Relaxed crystal structures

NdBiOSe2 (P4/nmm), relaxed in optB86b-vdW:
{"group": "P4/nmm", "origin": 2, "cell": {"a": 4.087, "c": 14.664}, "sites": [["Nd", "2c", 0.25, 0.25, 0.0801], ["Bi", "2c", 0.25, 0.25, 0.6347], ["O", "2a", 0.75, 0.25, 0], ["Se", "2c", 0.25, 0.25, 0.4008], ["Se", "2c", 0.25, 0.25, 0.816]]}

Bi2OS2 (P4/nmm), relaxed in optB86b-vdW:
{"group": "P4/nmm", "origin": 2, "cell": {"a": 3.964, "c": 13.943}, "sites": [["Bi", "2c", 0.25, 0.25, 0.0908], ["Bi", "2c", 0.25, 0.25, 0.6319], ["O", "2a", 0.75, 0.25, 0], ["S", "2c", 0.25, 0.25, 0.3952], ["S", "2c", 0.25, 0.25, 0.813]]}

LaBiOS2 (P4/nmm), relaxed in optB86b-vdW:
{"group": "P4/nmm", "origin": 2, "cell": {"a": 4.035, "c": 13.956}, "sites": [["La", "2c", 0.25, 0.25, 0.0896], ["Bi", "2c", 0.25, 0.25, 0.6299], ["O", "2a", 0.75, 0.25, 0], ["S", "2c", 0.25, 0.25, 0.3921], ["S", "2c", 0.25, 0.25, 0.8097]]}

Bi2O2S (P4/nmm), relaxed in optB86b-vdW:
{"group": "P4/nmm", "origin": 2, "cell": {"a": 3.9, "c": 12.478}, "sites": [["Bi", "2c", 0.25, 0.25, 0.1004], ["Bi", "2c", 0.25, 0.25, 0.6535], ["O", "2a", 0.75, 0.25, 0], ["S", "2c", 0.25, 0.25, 0.3801], ["O", "2c", 0.25, 0.25, 0.8196]]}

BiHgO2Cl (P4/nmm), relaxed in optB86b-vdW:
{"group": "P4/nmm", "origin": 2, "cell": {"a": 3.875, "c": 11.843}, "sites": [["Bi", "2c", 0.25, 0.25, 0.1074], ["Hg", "2c", 0.25, 0.25, 0.645], ["O", "2a", 0.75, 0.25, 0], ["Cl", "2c", 0.25, 0.25, 0.4241], ["O", "2c", 0.25, 0.25, 0.8158]]}

BiHgOSeF (P4/nmm), relaxed in optB86b-vdW:
{"group": "P4/nmm", "origin": 2, "cell": {"a": 3.983, "c": 12.965}, "sites": [["Bi", "2c", 0.25, 0.25, 0.0978], ["Hg", "2c", 0.25, 0.25, 0.6061], ["O", "2a", 0.75, 0.25, 0], ["F", "2c", 0.25, 0.25, 0.4447], ["Se", "2c", 0.25, 0.25, 0.792]]}

Bi2O3 (P4/nmm), relaxed in optB86b-vdW:
{"group": "P4/nmm", "origin": 2, "cell": {"a": 3.6, "c": 12.179}, "sites": [["Bi", "2c", 0.25, 0.25, 0.1121], ["Bi", "2c", 0.25, 0.25, 0.6314], ["O", "2a", 0.75, 0.25, 0], ["O", "2c", 0.25, 0.25, 0.3789], ["O", "2c", 0.25, 0.25, 0.8007]]}

PbBiO2F (P4/nmm), relaxed in optB86b-vdW:
{"group": "P4/nmm", "origin": 2, "cell": {"a": 3.648, "c": 13.295}, "sites": [["Bi", "2c", 0.25, 0.25, 0.101], ["Pb", "2c", 0.25, 0.25, 0.6003], ["O", "2a", 0.75, 0.25, 0], ["O", "2c", 0.25, 0.25, 0.4316], ["F", "2c", 0.25, 0.25, 0.8394]]}

PbBiO2F (P4/nmm), relaxed in optB86b-vdW:
{"group": "P4/nmm", "origin": 2, "cell": {"a": 3.72, "c": 12.524}, "sites": [["Bi", "2c", 0.25, 0.25, 0.1057], ["Pb", "2c", 0.25, 0.25, 0.644], ["O", "2a", 0.75, 0.25, 0], ["F", "2c", 0.25, 0.25, 0.3567], ["O", "2c", 0.25, 0.25, 0.8098]]}

PbBiO2F (P4/nmm), relaxed in optB86b-vdW:
{"group": "P4/nmm", "origin": 2, "cell": {"a": 3.63, "c": 13.087}, "sites": [["Bi", "2c", 0.25, 0.25, 0.103], ["Pb", "2c", 0.25, 0.25, 0.3968], ["O", "2a", 0.75, 0.25, 0], ["O", "2c", 0.25, 0.25, 0.5659], ["F", "2c", 0.25, 0.25, 0.8325]]}

TlBiOF2 (P4/nmm), relaxed in optB86b-vdW:
{"group": "P4/nmm", "origin": 2, "cell": {"a": 3.71, "c": 13.704}, "sites": [["Bi", "2c", 0.25, 0.25, 0.0963], ["Tl", "2c", 0.25, 0.25, 0.6156], ["O", "2a", 0.75, 0.25, 0], ["F", "2c", 0.25, 0.25, 0.4332], ["F", "2c", 0.25, 0.25, 0.8469]]}

PbBiO2F (P4/nmm), relaxed in optB86b-vdW:
{"group": "P4/nmm", "origin": 2, "cell": {"a": 3.58, "c": 12.682}, "sites": [["Pb", "2c", 0.25, 0.25, 0.133], ["Bi", "2c", 0.25, 0.25, 0.6265], ["F", "2a", 0.75, 0.25, 0], ["O", "2c", 0.25, 0.25, 0.3829], ["O", "2c", 0.25, 0.25, 0.7891]]}

BiHgOSF (P4/nmm), relaxed in optB86b-vdW:
{"group": "P4/nmm", "origin": 2, "cell": {"a": 3.752, "c": 12.496}, "sites": [["Bi", "2c", 0.25, 0.25, 0.1044], ["Hg", "2c", 0.25, 0.25, 0.6145], ["O", "2a", 0.75, 0.25, 0], ["S", "2c", 0.25, 0.25, 0.3766], ["F", "2c", 0.25, 0.25, 0.8298]]}

PbBiO2F (P4/nmm), relaxed in r2SCAN:
{"group": "P4/nmm", "origin": 2, "cell": {"a": 3.632, "c": 13.945}, "sites": [["Bi", "2c", 0.25, 0.25, 0.0954], ["Pb", "2c", 0.25, 0.25, 0.5958], ["O", "2a", 0.75, 0.25, 0], ["O", "2c", 0.25, 0.25, 0.438], ["F", "2c", 0.25, 0.25, 0.8481]]}
